Relaxed structures from a DFT study of the reaction AlH(CH3)2* → Al(CH3)2* + H* on Al-terminated θ-CuAl2(001) precovered with 21.9 Cu per nm²

They can include metastable forms and reference structures, such as a clean host or a free molecule. Learned potentials proposed many of the starting structures, and made any amorphous part.

A slab (Al64Cu56), relaxed in rev-vdW-DF2 with the first 48 atoms held:
120
Lattice="12.0884 0 0 0 12.0884 0 0 0 27.5" pbc="T T F"
Al 3.979 0.957 6
Al 10.023 0.957 6
Al 0.957 2.065 6
Al 7.001 2.065 6
Al 5.088 3.979 6
Al 11.132 3.979 6
Al 2.065 5.088 6
Al 8.11 5.088 6
Al 3.979 7.001 6
Al 10.023 7.001 6
Al 0.957 8.11 6
Al 7.001 8.11 6
Al 5.088 10.023 6
Al 11.132 10.023 6
Al 2.065 11.132 6
Al 8.11 11.132 6
Cu 0 0 7.218
Cu 6.044 0 7.218
Cu 3.022 3.022 7.218
Cu 9.066 3.022 7.218
Cu 0 6.044 7.218
Cu 6.044 6.044 7.218
Cu 3.022 9.066 7.218
Cu 9.066 9.066 7.218
Al 2.065 0.957 8.435
Al 8.11 0.957 8.435
Al 5.088 2.065 8.435
Al 11.132 2.065 8.435
Al 0.957 3.979 8.435
Al 7.001 3.979 8.435
Al 3.979 5.088 8.435
Al 10.023 5.088 8.435
Al 2.065 7.001 8.435
Al 8.11 7.001 8.435
Al 5.088 8.11 8.435
Al 11.132 8.11 8.435
Al 0.957 10.023 8.435
Al 7.001 10.023 8.435
Al 3.979 11.132 8.435
Al 10.023 11.132 8.435
Cu 0 0 9.653
Cu 6.044 0 9.653
Cu 3.022 3.022 9.653
Cu 9.066 3.022 9.653
Cu 0 6.044 9.653
Cu 6.044 6.044 9.653
Cu 3.022 9.066 9.653
Cu 9.066 9.066 9.653
Al 8.102 5.06 10.608
Al 11.142 10.043 10.635
Al 2.089 5.069 10.745
Al 3.981 0.948 10.842
Al 11.187 3.97 10.82
Al 10.03 7.008 10.828
Al 7.065 8.115 10.784
Al 5.07 10.066 10.778
Al 2.098 11.117 10.821
Al 8.139 11.172 10.85
Al 10.034 0.959 10.866
Al 0.963 2.03 10.87
Al 7.044 2.057 10.908
Al 5.128 3.951 10.851
Al 4.111 7.055 10.869
Al 1.007 8.121 10.896
Cu 2.985 2.982 12.103
Cu 9.128 3.122 12.13
Cu 6.236 6.016 12.136
Cu 0.024 6.098 12.114
Cu 3.108 9.064 12.149
Cu 6.025 12.084 12.1
Cu 9.201 9.168 12.162
Cu 0.055 11.99 12.164
Cu 2.4 6.619 12.616
Cu 5.524 8.507 12.68
Cu 8.773 5.635 12.794
Cu 11.703 9.373 12.838
Al 11.08 1.887 13.241
Al 4.188 4.936 13.243
Al 5.014 1.971 13.285
Al 8.171 1.075 13.357
Al 7.035 3.903 13.396
Al 7.307 10.294 13.37
Al 1.944 1.2 13.486
Al 1.641 10.525 13.549
Al 1.355 4.505 13.624
Al 10.815 4.647 13.598
Al 10.398 7.447 13.615
Al 10.082 11.179 13.57
Al 7.609 7.562 13.682
Al 4.365 10.601 13.73
Al 3.858 7.566 14.299
Al 1.006 7.88 14.251
Cu 6.091 0.092 14.555
Cu 3.121 3.126 14.613
Cu 9.201 3.303 14.717
Cu 5.901 6.021 14.673
Cu 0.13 0.172 14.896
Cu 6.05 9.074 15.139
Cu 11.8 3.068 15.238
Cu 5.437 3.51 15.234
Cu 8.848 9.068 15.155
Cu 9.42 6.034 15.306
Cu 9.965 1.073 15.372
Cu 8.22 11.465 15.414
Cu 11.953 5.902 15.452
Cu 2.607 11.662 15.451
Cu 7.34 1.954 15.55
Cu 4.323 1.3 15.728
Cu 3.82 5.294 15.77
Cu 0.781 9.897 15.807
Cu 7.513 4.614 15.89
Cu 11.078 8.19 15.864
Cu 3.149 9.258 15.917
Cu 10.561 10.672 15.94
Cu 1.71 1.796 15.999
Cu 1.626 4.383 16.141
Cu 2.104 6.965 16.209
Cu 7.401 7.206 16.175
Cu 4.859 10.966 16.223
Cu 4.801 7.445 16.509
